Computed properties of Au4CuGaAs (P4/mmm)

Au4CuGaAs was modelled from Pd4CuGaAs (P4/mmm; itself a constructed crystal) by replacing Pd by Au.

How was it computed?
We optimised the atoms and lattice with plane-wave r2SCAN in our DFT code, keeping the symmetry. For comparison we relaxed it with the hybrid HSE06 (our DFT code), PBEsol (our DFT code) and the hybrid HISS+SOC (our DFT code).

Computing times, on virtual CPUs of a shared AMD EPYC server
Method | k-points | One run
r2SCAN (our DFT code) | 9×9×5 | 51 s on 1 CPU
r2SCAN (GPAW) | 9×9×5 | not given
PBEsol (our DFT code) | 9×9×5 | 31 s on 1 CPU
r2SCAN+SOC (our DFT code) | 9×9×5 | 91 s on 1 CPU
r2SCAN-L (VASP) | 9×9×5 | not given
HSE06 (our DFT code) | 7×7×4 | 54 s on 4 CPUs
HISS+SOC (our DFT code) | 7×7×4 | 2.6 min on 16 CPUs
One run is the wall time to compute the 7-atom cell from scratch, at fixed geometry with those k-points, plus any analysis of its bands, orbitals and charges, which differs between methods.

A machine-learned potential finds that this structure, once disturbed, distorts and gains at least 16 meV per atom. HSE06 tends to make a metal's bands too wide and its moments too large, so a GGA is often nearer to measurement. HISS+SOC tends to make a metal's bands too wide and its moments too large, so a GGA is often nearer to measurement. HISS is a doubly range-separated hybrid on PBE, with exact exchange only at middle range. The density of states is a broadened average over interpolated bands, and can be 20% or more from the value at the Fermi level itself.

Where are the atoms?
The crystal is tetragonal (P4/mmm). Its primitive cell in extended XYZ format, in Å:
7
Lattice="4.1972 0 0 0 4.1972 0 0 0 6.9881" pbc="T T T"
Cu 0 0 0
Ga 2.099 2.099 0
As 0 0 3.494
Au 0 2.099 1.715
Au 0 2.099 5.274
Au 2.099 0 1.715
Au 2.099 0 5.274

What does the calculation predict?
Method | Formation energy (eV/atom) | Volume per atom (Å³) | Density of states at E_F (states/eV per atom) | Highest phonon at Γ (cm⁻¹)
r2SCAN | 0.033 | 17.59 | 0.33 | n/a
HSE06 | 0.003 | 17.67 | 0.27 | 162
PBEsol | 0.007 | 17.19 | 0.34 | 176
HISS+SOC | n/a | 17.37 | 0.26 | n/a

It has no band gap in r2SCAN. It has none in HSE06 or HISS+SOC either. The machine-learned potential SevenNet-0 has no result, as it relaxes the crystal to another structure.

What is known of its stability?
At 0 K, HSE06 finds no imaginary vibration at the zone centre. In r2SCAN it is unstable against its elements.